Relaxed structures from a DFT study of interstitial H in amorphous In-Ga oxide (In:Ga = 1:5)

They can include metastable forms and reference structures, such as a clean host or a free molecule. Learned potentials proposed many of the starting structures, and made any amorphous part.

A periodic cell (Ga60HIn12O108, charge -1), relaxed in r2SCAN:
181
Lattice="12.9771 0 0 0 12.9771 0 0 0 12.9771" pbc="T T T"
O 6.477 3.23 0.04
Ga 7.921 2.004 0.058
O 11.264 5.3 0.149
Ga 11.44 7.23 0.148
Ga 2.615 8.181 0.096
Ga 8.298 9.327 0.125
O 12.328 10.011 0.136
O 4.181 4.367 0.168
O 11.992 2.391 0.296
Ga 12.86 4.091 0.431
Ga 4.959 6.011 0.531
In 10.8 11.389 0.471
O 1.569 3.151 0.718
O 8.383 5.667 0.746
O 2.171 12.691 0.684
O 9.455 2.746 0.935
O 3.25 6.657 0.91
O 5.011 12.175 0.88
Ga 2.492 4.874 1.006
O 10.007 8.05 0.952
Ga 9.819 4.554 1.108
In 7.308 12.07 1.147
O 4.008 1.679 1.18
O 7.473 8.124 1.347
Ga 5.568 2.591 1.509
O 12.653 7.671 1.548
O 1.934 9.298 1.486
O 8.971 10.572 1.512
O 6.974 1.244 1.707
Ga 10.944 1.703 1.683
O 4.783 9.514 1.715
Ga 0.033 9.556 1.869
Ga 2.512 2.345 2.035
Ga 8.935 6.982 2.039
O 10.783 12.862 2.006
O 12.843 4.7 2.238
O 5.585 6.376 2.236
Ga 5.951 8.239 2.309
O 0.294 11.45 2.418
Ga 1.799 12.411 2.437
O 3.091 4.02 2.665
Ga 3.236 9.677 2.692
Ga 4.863 12.281 2.728
O 9.83 5.37 2.805
Ga 0.038 6.452 2.834
O 6.129 3.578 2.942
O 11.3 10.116 2.955
O 6.54 11.539 3.01
Ga 9.511 9.706 3.107
O 3.235 11.473 3.184
O 1.789 1.128 3.273
O 11.629 2.195 3.309
O 1.855 6.293 3.271
Ga 11.721 11.926 3.449
O 9.059 7.978 3.634
O 4.967 0.805 3.739
Ga 5.78 5.203 3.703
In 7.048 1.837 3.84
O 8.957 2.564 3.856
O 0.727 8.738 3.988
O 6.29 8.57 4.057
In 12.41 3.954 4.158
O 3.559 8.611 4.155
Ga 2.66 4.881 4.312
O 7.36 5.856 4.495
O 12.244 6.074 4.491
Ga 2.068 7.604 4.556
O 8.832 10.586 4.604
Ga 10.365 1.742 4.741
In 9.126 4.632 4.67
Ga 7.218 11.474 4.723
O 10.777 12.908 4.772
O 1.391 3.576 4.86
O 4.402 5.252 4.904
Ga 7.662 7.654 4.888
O 12.797 11.47 5.046
Ga 1.517 1.725 5.064
O 7.543 0.268 5.163
Ga 12.897 9.679 5.313
Ga 4.965 9.083 5.362
Ga 4.716 1.056 5.527
O 5.821 2.511 5.529
O 10.871 3.498 5.51
O 5.805 10.741 5.613
O 2.24 6.299 5.846
O 0.009 1.28 5.995
O 11.444 8.69 5.991
O 2.953 1.27 6.084
Ga 11.644 6.827 6.071
O 8.34 3.7 6.344
Ga 11.815 12.48 6.304
O 10.088 5.957 6.522
O 5.506 7.713 6.482
O 8.092 8.414 6.466
O 3.644 9.932 6.545
In 9.322 10.011 6.614
O 9.878 1.369 6.711
Ga 8.225 0.559 6.876
O 4.965 0.013 7.002
Ga 6.724 3.156 6.957
In 4.364 6.1 7.005
O 0.857 9.672 6.952
Ga 10.016 3.175 7.241
O 10.949 11.034 7.206
Ga 4.777 11.209 7.247
O 8.157 11.772 7.303
O 12.78 6.508 7.492
O 5.682 4.449 7.747
Ga 1.548 6.056 7.707
Ga 2.466 9.288 7.746
Ga 0.038 1.644 7.845
Ga 3.279 0.759 7.955
O 7.283 1.701 8.024
O 2.974 4.777 7.952
O 2.667 7.485 8.127
In 12.091 9.537 8.116
O 12.372 12.898 8.064
O 11.819 3.019 8.162
In 6.775 8.282 8.197
Ga 9.782 6.076 8.357
O 5.851 10.293 8.437
O 1.739 1.797 8.555
O 3.205 12.011 8.62
O 4.468 1.924 8.743
O 9.231 4.042 8.715
O 8.13 6.713 8.747
O 10.746 7.967 8.79
O 8.478 9.67 8.945
Ga 7.397 11.154 8.867
Ga 4.096 3.705 8.994
O 5.396 6.841 9.088
In 6.787 5.306 9.414
O 0.358 8.63 9.546
O 2.935 9.505 9.546
O 11.149 5.555 9.621
O 1.008 6.127 9.744
Ga 12.26 7.037 9.669
Ga 11.896 3.893 9.795
Ga 11.865 12.427 9.785
In 6.282 1.409 9.89
Ga 2.101 7.834 10.078
O 11.671 10.582 10.057
O 7.351 12.458 10.135
O 5.624 3.755 10.22
Ga 2.879 11.198 10.264
O 12.849 1.027 10.393
Ga 1.604 2.15 10.415
In 9.853 9.04 10.429
O 10.344 0.252 10.53
Ga 9.031 3.472 10.476
H 5.995 8.799 10.488
O 0.493 3.648 10.704
O 3.042 3.586 10.651
O 3.295 6.629 10.929
Ga 4.95 7.649 10.85
O 10.734 3.036 10.967
O 8.195 5.034 10.992
Ga 1.913 5.096 11.014
O 8.004 2.082 11.074
O 1.151 11.22 11.058
Ga 8.846 12.422 11.215
Ga 0.013 9.614 11.33
O 11.599 7.92 11.399
O 2.297 0.823 11.463
O 5.033 1.393 11.621
O 4.042 11.59 11.63
Ga 11.521 1.461 11.653
O 8.441 8.087 11.673
Ga 4.896 3.252 11.842
O 1.363 8.369 11.795
O 9.449 10.693 11.838
Ga 7.853 6.412 12.15
O 5.975 6.505 12.076
O 4.162 8.825 12.25
Ga 0.971 12.678 12.215
O 12.122 12.801 12.531
Ga 3.839 0.292 12.633
O 1.149 5.395 12.706
Ga 4.967 10.412 12.831
O 6.819 10.486 12.783
O 8.597 0.191 12.883

A periodic cell (Ga60HIn12O108, charge -1), relaxed in HSE06:
181
Lattice="12.9771 0 0 0 12.9771 0 0 0 12.9771" pbc="T T T"
O 6.473 3.211 0.047
Ga 7.922 2.002 0.057
O 4.184 4.37 0.147
Ga 2.61 8.182 0.101
Ga 8.291 9.324 0.138
O 12.323 10.022 0.131
O 11.26 5.301 0.177
Ga 11.433 7.226 0.169
O 11.977 2.405 0.289
Ga 12.855 4.094 0.452
Ga 4.944 6.015 0.528
In 10.803 11.395 0.464
O 1.558 3.142 0.728
O 8.388 5.674 0.735
O 2.161 12.71 0.675
O 9.452 2.744 0.938
O 3.232 6.643 0.898
O 5.011 12.177 0.876
Ga 2.495 4.852 0.979
O 10.004 8.045 0.966
Ga 9.808 4.553 1.115
In 7.302 12.065 1.144
O 4.012 1.681 1.174
O 7.473 8.126 1.364
Ga 5.576 2.572 1.517
O 1.93 9.285 1.503
O 8.972 10.575 1.506
O 12.646 7.676 1.565
O 6.978 1.236 1.719
Ga 10.948 1.699 1.676
O 4.782 9.508 1.723
Ga 0.028 9.563 1.854
Ga 2.517 2.341 2.029
Ga 8.93 6.979 2.042
O 10.794 12.859 1.999
O 12.853 4.713 2.247
O 5.575 6.377 2.23
Ga 5.948 8.237 2.318
O 0.302 11.443 2.429
Ga 1.799 12.413 2.423
O 3.09 4.019 2.646
Ga 3.237 9.68 2.697
Ga 4.863 12.286 2.72
O 9.796 5.364 2.809
O 6.124 3.566 2.945
Ga 0.053 6.463 2.851
O 11.297 10.12 2.939
O 6.537 11.542 3.001
Ga 9.512 9.707 3.098
O 3.236 11.478 3.161
O 1.799 1.127 3.268
O 11.612 2.213 3.298
O 1.862 6.294 3.292
Ga 11.724 11.916 3.448
O 9.055 7.985 3.631
O 4.973 0.798 3.742
Ga 5.79 5.2 3.689
In 7.048 1.827 3.842
O 8.943 2.561 3.875
O 0.735 8.713 4.03
O 6.284 8.55 4.067
In 12.413 3.954 4.153
O 3.56 8.628 4.166
Ga 2.669 4.873 4.292
O 7.364 5.857 4.488
O 12.241 6.061 4.487
Ga 2.089 7.6 4.572
O 8.827 10.585 4.597
Ga 10.363 1.746 4.738
In 9.118 4.621 4.67
Ga 7.211 11.468 4.71
O 1.393 3.573 4.837
O 10.799 12.917 4.768
O 4.409 5.231 4.887
Ga 7.671 7.654 4.885
O 12.783 11.447 5.045
Ga 1.532 1.727 5.057
O 7.534 0.255 5.162
Ga 12.908 9.665 5.342
Ga 4.966 9.075 5.374
Ga 4.722 1.059 5.525
O 5.841 2.498 5.531
O 10.871 3.499 5.498
O 5.807 10.731 5.611
O 2.284 6.305 5.861
O 0.035 1.266 5.986
O 11.465 8.669 6.012
O 2.968 1.29 6.081
Ga 11.659 6.809 6.074
Ga 11.816 12.459 6.298
O 8.342 3.721 6.352
O 10.1 5.955 6.529
O 5.493 7.704 6.496
O 8.084 8.433 6.46
O 3.649 9.929 6.561
In 9.308 10.027 6.608
O 9.857 1.38 6.69
Ga 8.217 0.557 6.871
O 4.952 0.004 6.99
Ga 6.732 3.159 6.956
In 4.369 6.076 6.973
O 0.85 9.7 6.985
Ga 10.018 3.177 7.23
O 10.952 11.007 7.195
Ga 4.785 11.203 7.247
O 8.171 11.775 7.317
O 12.797 6.481 7.475
O 5.689 4.451 7.744
Ga 1.56 6.071 7.713
Ga 0.039 1.639 7.823
Ga 2.462 9.301 7.76
Ga 3.291 0.759 7.951
O 7.277 1.7 8.018
O 2.992 4.796 7.965
O 11.82 3.008 8.144
O 2.65 7.504 8.146
In 12.079 9.515 8.123
O 12.329 12.915 8.052
In 6.78 8.275 8.192
Ga 9.788 6.071 8.357
O 5.868 10.288 8.424
O 1.735 1.773 8.545
O 3.217 12.02 8.63
O 4.476 1.927 8.74
O 9.251 4.036 8.713
O 8.129 6.7 8.721
O 10.749 7.967 8.822
Ga 7.404 11.148 8.872
Ga 4.102 3.707 8.996
O 8.477 9.665 8.959
O 5.417 6.852 9.103
In 6.782 5.315 9.406
O 11.156 5.553 9.614
O 0.339 8.633 9.568
O 2.915 9.519 9.556
Ga 12.248 7.042 9.725
Ga 11.893 3.886 9.769
O 0.999 6.142 9.755
Ga 11.849 12.433 9.774
In 6.29 1.415 9.889
Ga 2.091 7.841 10.083
O 11.676 10.592 10.054
O 7.359 12.462 10.127
O 5.625 3.765 10.217
Ga 2.88 11.208 10.268
O 12.853 1.003 10.399
Ga 1.612 2.15 10.395
In 9.849 9.046 10.44
O 10.344 0.251 10.544
Ga 9.035 3.482 10.471
H 5.969 8.827 10.498
O 3.038 3.591 10.634
O 0.498 3.639 10.652
O 10.738 3.033 10.95
O 3.29 6.643 10.928
Ga 4.943 7.652 10.855
O 8.188 5.045 10.975
Ga 1.905 5.09 10.996
O 8 2.1 11.072
O 1.157 11.23 11.068
Ga 8.844 12.423 11.216
Ga 0.023 9.634 11.328
O 11.585 7.909 11.421
O 2.296 0.838 11.461
O 5.031 1.398 11.605
Ga 11.527 1.465 11.646
O 4.039 11.594 11.636
O 8.448 8.092 11.687
Ga 4.912 3.251 11.838
O 1.359 8.38 11.803
O 9.454 10.704 11.839
Ga 7.848 6.416 12.144
O 5.973 6.52 12.089
Ga 0.964 12.699 12.202
O 4.154 8.83 12.268
O 12.122 12.819 12.547
Ga 3.837 0.296 12.624
O 1.146 5.364 12.69
Ga 4.965 10.414 12.833
O 6.816 10.483 12.795
O 8.566 0.19 12.877

A periodic cell (Ga60HIn12O108, charge +1), relaxed in r2SCAN:
181
Lattice="12.9771 0 0 0 12.9771 0 0 0 12.9771" pbc="T T T"
Ga 7.927 1.984 0.054
O 6.484 3.214 0.067
O 4.176 4.341 0.132
Ga 11.468 7.212 0.139
Ga 2.671 8.197 0.134
Ga 8.316 9.305 0.128
O 12.344 9.987 0.132
O 11.256 5.285 0.174
O 11.964 2.386 0.303
Ga 12.827 4.074 0.427
In 10.805 11.353 0.504
O 1.556 3.101 0.553
O 2.106 12.853 0.626
Ga 4.988 5.896 0.683
O 8.386 5.648 0.777
O 9.443 2.726 0.944
Ga 2.466 4.84 0.878
O 3.27 6.629 0.878
O 10.008 8.034 0.896
O 5.023 12.166 0.878
O 4.023 1.651 1.127
Ga 9.816 4.526 1.138
In 7.327 12.048 1.165
O 7.495 8.121 1.378
Ga 5.58 2.529 1.529
O 12.673 7.662 1.547
O 1.97 9.31 1.486
O 8.969 10.56 1.515
O 4.756 9.441 1.645
O 6.99 1.21 1.72
Ga 10.933 1.674 1.688
Ga 2.463 2.29 1.889
Ga 0.05 9.549 1.867
Ga 8.976 6.979 2.036
O 10.751 12.843 2.037
O 12.937 4.686 2.233
O 5.597 6.378 2.324
Ga 5.971 8.248 2.331
O 0.303 11.44 2.401
Ga 1.788 12.424 2.371
O 3.049 3.976 2.517
Ga 3.264 9.71 2.703
Ga 4.871 12.338 2.719
O 9.862 5.37 2.821
Ga 0.075 6.446 2.831
O 6.154 3.56 2.922
O 11.312 10.115 2.939
O 6.501 11.499 3.021
Ga 9.525 9.718 3.112
O 3.241 11.513 3.124
O 1.793 1.14 3.214
O 11.65 2.193 3.292
O 1.892 6.315 3.31
Ga 11.733 11.929 3.447
O 9.103 7.977 3.628
O 4.997 0.862 3.722
Ga 5.858 5.164 3.717
In 7.098 1.853 3.852
O 8.994 2.582 3.856
O 0.752 8.755 3.988
In 12.42 3.95 4.147
Ga 2.662 4.808 4.128
O 6.289 8.534 4.095
O 3.592 8.657 4.171
O 12.288 6.076 4.49
O 7.384 5.839 4.553
Ga 2.103 7.641 4.569
O 8.833 10.611 4.585
Ga 10.394 1.736 4.726
In 9.19 4.646 4.707
Ga 7.203 11.468 4.726
O 1.42 3.595 4.829
O 4.369 5.156 4.792
O 10.785 12.905 4.773
Ga 7.718 7.649 4.863
Ga 1.555 1.735 4.999
O 12.804 11.485 5.042
O 7.512 0.263 5.171
Ga 12.903 9.698 5.301
Ga 4.983 9.052 5.418
Ga 4.764 1.114 5.514
O 5.863 2.574 5.543
O 10.912 3.466 5.522
O 5.855 10.689 5.69
O 0.047 1.292 5.936
O 2.344 6.466 5.947
O 2.994 1.334 6.043
O 11.443 8.726 5.976
Ga 11.674 6.864 6.053
Ga 11.821 12.497 6.304
O 8.383 3.69 6.355
O 8.113 8.463 6.42
O 10.126 5.963 6.467
O 5.466 7.675 6.591
O 3.663 9.933 6.597
In 9.355 10.053 6.576
O 9.883 1.323 6.71
In 4.362 5.958 6.754
Ga 8.214 0.55 6.878
O 4.988 0.038 6.978
Ga 6.756 3.212 6.988
O 0.846 9.724 6.963
Ga 10.036 3.11 7.242
O 10.949 11.08 7.235
Ga 4.799 11.238 7.249
O 8.119 11.758 7.311
O 12.82 6.608 7.484
O 5.736 4.579 7.741
Ga 1.591 6.148 7.729
Ga 2.427 9.311 7.743
Ga 0.073 1.683 7.756
Ga 3.31 0.844 7.903
O 7.298 1.724 8.024
O 3.009 4.855 7.972
In 6.875 8.318 8.141
In 12.089 9.566 8.129
O 12.395 12.951 8.061
O 11.822 2.997 8.15
Ga 9.773 5.958 8.296
O 2.661 7.583 8.311
O 1.743 1.829 8.517
O 5.774 10.295 8.548
O 8.139 6.66 8.586
O 3.202 12.116 8.602
O 4.517 2.008 8.688
O 9.267 4.012 8.708
O 10.764 8.016 8.791
Ga 7.374 11.15 8.883
Ga 4.054 3.749 9.043
O 8.443 9.659 8.97
In 6.777 5.409 9.442
O 5.686 7.245 9.531
H 4.027 9.675 9.472
O 11.15 5.557 9.565
Ga 12.242 7.058 9.623
O 0.416 8.68 9.567
O 3.053 9.71 9.578
O 0.96 6.109 9.745
Ga 11.844 12.432 9.749
Ga 11.865 3.882 9.774
In 6.3 1.38 9.86
Ga 2.047 7.745 10.132
O 11.666 10.594 10.051
O 7.361 12.453 10.145
O 5.55 3.924 10.24
Ga 2.803 11.558 10.309
Ga 1.614 2.089 10.382
In 9.858 9.032 10.437
O 10.339 0.258 10.511
O 12.905 0.932 10.528
Ga 9.018 3.48 10.475
O 2.982 3.514 10.642
O 0.459 3.582 10.666
O 3.227 6.464 10.921
O 10.72 3.024 10.96
Ga 1.809 4.988 10.986
O 8.212 5.072 10.97
O 7.966 2.114 11.066
Ga 4.825 7.364 11.105
O 1.122 11.223 11.071
O 2.395 0.622 11.241
Ga 8.865 12.39 11.218
Ga 0.027 9.613 11.335
O 11.637 7.905 11.387
O 5.051 1.4 11.573
O 8.377 8.087 11.64
O 4.07 11.572 11.647
Ga 11.479 1.447 11.675
Ga 4.964 3.246 11.848
O 1.451 8.402 11.802
O 9.459 10.666 11.845
O 4.242 8.791 12.137
Ga 7.886 6.403 12.184
Ga 0.884 12.734 12.157
O 5.997 6.464 12.25
Ga 3.874 0.281 12.614
O 12.053 12.805 12.6
O 1.089 5.393 12.67
Ga 5 10.41 12.834
O 6.838 10.466 12.776
O 8.589 0.178 12.87

A periodic cell (Ga60HIn12O108, charge +1), relaxed in HSE06:
181
Lattice="12.9771 0 0 0 12.9771 0 0 0 12.9771" pbc="T T T"
Ga 7.931 1.979 0.058
O 6.488 3.197 0.081
O 4.184 4.341 0.114
Ga 2.669 8.194 0.141
Ga 8.312 9.3 0.142
O 12.341 10.002 0.128
O 11.254 5.288 0.201
Ga 11.461 7.213 0.154
O 11.952 2.403 0.294
Ga 12.823 4.082 0.449
In 10.811 11.366 0.486
O 1.545 3.095 0.567
O 2.108 12.863 0.635
Ga 4.975 5.901 0.679
O 8.395 5.654 0.759
O 9.444 2.723 0.945
Ga 2.474 4.817 0.851
O 3.258 6.616 0.872
O 10.008 8.033 0.919
O 5.03 12.168 0.876
O 4.03 1.653 1.12
Ga 9.807 4.524 1.142
In 7.327 12.041 1.16
O 7.494 8.122 1.394
Ga 5.589 2.51 1.54
O 1.968 9.293 1.503
O 8.977 10.562 1.503
O 12.669 7.667 1.562
O 6.995 1.2 1.732
Ga 10.943 1.671 1.678
O 4.756 9.434 1.651
Ga 2.468 2.277 1.881
Ga 0.046 9.553 1.854
Ga 8.969 6.972 2.039
O 10.774 12.84 2.022
O 12.94 4.701 2.244
O 5.592 6.371 2.317
Ga 5.968 8.241 2.339
O 0.317 11.431 2.411
Ga 1.795 12.421 2.374
O 3.056 3.967 2.494
Ga 3.267 9.706 2.707
Ga 4.879 12.333 2.715
O 9.824 5.36 2.824
O 6.147 3.545 2.932
Ga 0.085 6.458 2.85
O 11.313 10.116 2.923
O 6.508 11.5 3.011
Ga 9.531 9.71 3.093
O 3.249 11.51 3.111
O 1.804 1.136 3.213
O 11.634 2.215 3.279
O 1.896 6.308 3.337
Ga 11.739 11.916 3.442
O 9.095 7.98 3.625
O 5.003 0.848 3.726
Ga 5.864 5.159 3.707
In 7.099 1.838 3.856
O 8.979 2.577 3.875
O 0.759 8.728 4.031
In 12.422 3.953 4.145
Ga 2.672 4.788 4.098
O 6.281 8.51 4.103
O 3.596 8.666 4.178
O 12.28 6.066 4.492
O 7.384 5.836 4.551
Ga 2.123 7.635 4.586
O 8.835 10.603 4.569
Ga 10.394 1.737 4.715
In 9.183 4.635 4.708
Ga 7.204 11.455 4.714
O 1.422 3.59 4.803
O 4.368 5.139 4.778
O 10.812 12.915 4.76
Ga 7.722 7.645 4.864
Ga 1.567 1.735 4.997
O 12.796 11.462 5.04
O 7.507 0.245 5.168
Ga 12.913 9.684 5.33
Ga 4.984 9.037 5.431
Ga 4.767 1.113 5.513
O 5.883 2.555 5.545
O 10.913 3.461 5.509
O 5.853 10.68 5.674
O 0.069 1.28 5.933
O 3.005 1.353 6.043
O 2.382 6.499 5.979
O 11.45 8.714 5.986
Ga 11.681 6.855 6.062
Ga 11.829 12.485 6.293
O 8.392 3.701 6.364
O 8.11 8.478 6.416
O 10.133 5.955 6.465
In 9.37 10.047 6.545
O 5.461 7.664 6.607
O 3.664 9.929 6.606
O 9.867 1.32 6.688
In 4.379 5.932 6.733
Ga 8.211 0.534 6.871
O 4.971 0.029 6.968
Ga 6.767 3.204 6.987
O 0.841 9.745 6.997
Ga 10.041 3.095 7.228
O 10.953 11.062 7.215
Ga 4.811 11.231 7.232
O 8.14 11.743 7.311
O 12.834 6.603 7.48
Ga 0.071 1.678 7.747
O 5.752 4.574 7.731
Ga 1.606 6.174 7.735
Ga 2.427 9.331 7.762
Ga 3.313 0.848 7.903
O 7.293 1.708 8.017
O 3.028 4.879 7.981
O 12.362 12.962 8.049
O 11.819 2.991 8.135
In 6.885 8.314 8.141
In 12.088 9.581 8.152
Ga 9.75 5.914 8.281
O 2.638 7.612 8.345
O 1.737 1.822 8.509
O 5.784 10.301 8.53
O 8.127 6.638 8.558
O 3.192 12.136 8.614
O 4.521 2.011 8.69
O 9.282 3.991 8.704
O 10.775 8.053 8.815
Ga 7.383 11.14 8.876
O 8.423 9.643 9.002
Ga 4.038 3.746 9.053
In 6.753 5.422 9.432
O 11.142 5.563 9.539
H 4.032 9.702 9.467
Ga 12.223 7.069 9.639
O 5.711 7.265 9.556
O 0.401 8.69 9.594
O 3.064 9.738 9.58
Ga 11.836 12.453 9.746
Ga 11.847 3.884 9.751
O 0.943 6.124 9.755
In 6.303 1.367 9.854
O 11.681 10.623 10.053
O 7.372 12.453 10.128
O 5.524 3.957 10.242
Ga 2.023 7.745 10.15
Ga 2.806 11.567 10.314
Ga 1.603 2.093 10.369
In 9.855 9.037 10.45
O 10.338 0.267 10.527
O 12.897 0.938 10.512
Ga 9.007 3.485 10.471
O 2.952 3.521 10.622
O 0.441 3.582 10.633
O 10.71 3.031 10.948
O 8.19 5.08 10.947
O 3.216 6.479 10.928
Ga 1.785 4.983 10.971
O 7.947 2.13 11.065
Ga 4.814 7.372 11.108
O 1.136 11.233 11.09
Ga 8.864 12.393 11.215
O 2.381 0.642 11.257
Ga 0.034 9.631 11.336
O 11.623 7.9 11.404
O 5.05 1.409 11.557
Ga 11.489 1.464 11.664
O 8.396 8.087 11.663
O 4.069 11.584 11.654
Ga 4.998 3.248 11.85
O 1.449 8.416 11.815
O 9.467 10.68 11.841
O 4.237 8.797 12.149
Ga 7.876 6.403 12.174
Ga 0.891 12.74 12.167
O 5.99 6.482 12.259
Ga 3.876 0.29 12.61
O 12.064 12.826 12.599
O 1.089 5.37 12.663
Ga 4.999 10.415 12.836
O 6.836 10.461 12.786
O 8.561 0.176 12.861

A periodic cell (Ga60HIn12O108, charge +1), relaxed in r2SCAN:
181
Lattice="12.9771 0 0 0 12.9771 0 0 0 12.9771" pbc="T T T"
Ga 7.951 1.984 0.037
O 6.487 3.197 0.098
O 4.181 4.406 0.122
O 11.27 5.254 0.098
Ga 11.45 7.149 0.085
Ga 5.308 10.261 0.12
Ga 8.513 9.295 0.214
O 12.358 10.002 0.163
O 11.977 2.386 0.302
Ga 12.855 4.077 0.349
Ga 1.765 7.667 0.367
In 10.889 11.434 0.456
O 1.588 3.186 0.635
Ga 4.912 6.026 0.608
O 2.193 12.616 0.607
O 4.945 12.049 0.698
O 8.43 5.664 0.769
O 9.452 2.719 0.959
Ga 2.52 4.833 1.017
O 3.202 6.673 0.974
O 10.151 7.999 1.042
Ga 9.838 4.511 1.102
O 4.019 1.592 1.171
O 12.914 7.558 1.331
In 7.633 12.08 1.278
O 7.614 8.116 1.438
Ga 5.589 2.482 1.546
O 1.886 9.224 1.518
O 4.836 9.255 1.631
O 9.183 10.535 1.595
O 7.02 1.165 1.699
Ga 10.959 1.691 1.706
Ga 0.055 9.616 1.922
Ga 2.494 2.302 1.969
O 10.78 12.845 2.042
Ga 9.034 6.928 2.099
O 12.862 4.693 2.184
O 5.612 6.314 2.275
Ga 6.077 8.126 2.374
O 0.301 11.502 2.383
Ga 1.858 12.375 2.384
O 3.11 3.948 2.626
Ga 3.292 9.592 2.588
Ga 4.906 12.324 2.574
O 9.896 5.311 2.811
Ga 0.055 6.434 2.823
O 6.179 3.513 2.931
O 6.533 11.484 2.937
O 3.323 11.411 3.03
O 11.438 10.049 3.107
O 1.809 1.093 3.228
Ga 9.637 9.65 3.195
O 11.687 2.148 3.325
O 1.868 6.253 3.26
Ga 11.777 11.953 3.483
O 5.03 0.792 3.681
Ga 5.848 5.124 3.706
O 9.165 7.923 3.7
In 7.128 1.839 3.871
O 9.037 2.535 3.857
O 0.672 8.633 3.927
In 12.39 3.952 4.112
O 6.337 8.509 4.109
O 3.588 8.59 4.111
Ga 2.648 4.82 4.25
O 7.403 5.822 4.5
O 12.234 6.073 4.454
Ga 2.086 7.599 4.521
O 8.846 10.602 4.574
In 9.187 4.607 4.705
Ga 7.205 11.453 4.674
Ga 10.423 1.713 4.785
O 1.367 3.56 4.807
O 4.399 5.166 4.823
O 10.847 12.884 4.824
Ga 7.744 7.613 4.917
Ga 1.5 1.714 5.036
O 12.895 11.457 5.039
O 7.562 0.233 5.147
Ga 12.838 9.644 5.221
Ga 4.979 9.049 5.366
Ga 4.752 1.079 5.471
O 5.866 2.532 5.53
O 10.923 3.468 5.541
O 5.836 10.706 5.603
O 2.279 6.319 5.835
O 11.391 8.682 5.942
O 2.998 1.386 6.018
Ga 11.64 6.831 6.043
O 0.052 1.241 6.055
O 8.365 3.655 6.343
Ga 11.948 12.462 6.336
O 8.116 8.48 6.447
O 10.091 5.941 6.471
O 5.48 7.678 6.544
O 3.659 9.932 6.484
In 9.344 10.084 6.586
O 9.89 1.351 6.731
In 4.336 6.006 6.793
O 0.832 9.527 6.847
Ga 8.226 0.564 6.872
O 4.992 0.049 6.959
Ga 6.731 3.2 6.987
O 11.005 11.036 7.182
Ga 4.764 11.245 7.178
Ga 10.036 3.142 7.274
O 8.174 11.784 7.33
O 12.793 6.527 7.473
Ga 2.456 9.267 7.643
O 5.716 4.569 7.742
Ga 1.581 6.094 7.718
Ga 3.26 0.899 7.872
Ga 0.036 1.623 7.929
O 3 4.805 7.918
O 7.28 1.712 8.026
In 6.828 8.364 8.136
In 12.091 9.502 8.065
O 12.498 12.825 8.133
O 11.81 3.003 8.227
O 2.712 7.507 8.162
Ga 9.759 6.035 8.313
O 2.989 12.121 8.32
O 5.803 10.354 8.443
O 1.741 1.921 8.58
O 8.112 6.702 8.612
O 4.49 1.989 8.722
O 9.215 4.053 8.711
O 10.726 7.946 8.743
Ga 7.368 11.187 8.873
Ga 4.043 3.746 9.034
O 8.42 9.681 8.99
In 6.733 5.444 9.432
O 2.762 9.66 9.436
Ga 12.267 6.999 9.537
O 5.65 7.256 9.484
O 0.334 8.606 9.53
O 11.129 5.551 9.598
O 1.025 6.133 9.714
In 6.284 1.368 9.867
Ga 11.849 3.888 9.863
Ga 2.526 11.406 9.925
Ga 12.044 12.34 9.881
O 11.59 10.478 10.048
Ga 2.104 7.945 10.056
O 5.538 3.925 10.244
O 7.383 12.45 10.183
O 12.839 1.17 10.39
In 9.848 9.025 10.39
O 10.436 0.179 10.524
Ga 1.544 2.261 10.456
Ga 8.96 3.525 10.469
O 2.942 3.662 10.621
O 0.86 11.465 10.811
O 0.388 3.749 10.93
O 10.642 3.052 11.002
O 8.118 5.092 11.003
Ga 1.893 5.17 11.027
O 3.251 6.731 10.977
O 7.943 2.124 11.068
Ga 4.855 7.689 11.053
H 4.257 10.895 11.23
O 3.852 11.804 11.164
Ga 8.926 12.366 11.205
Ga 12.864 9.543 11.304
O 11.62 7.896 11.384
O 2.271 0.934 11.49
O 5.03 1.427 11.587
Ga 11.468 1.48 11.636
O 8.499 8.088 11.731
O 4.652 9.373 11.682
O 1.427 8.538 11.792
Ga 4.997 3.277 11.871
O 9.536 10.664 11.883
Ga 7.842 6.441 12.211
Ga 0.963 12.776 12.2
O 5.962 6.707 12.27
Ga 3.822 0.286 12.537
O 12.141 12.858 12.54
O 1.198 5.583 12.753
O 8.729 0.211 12.859
O 7.087 10.521 12.957
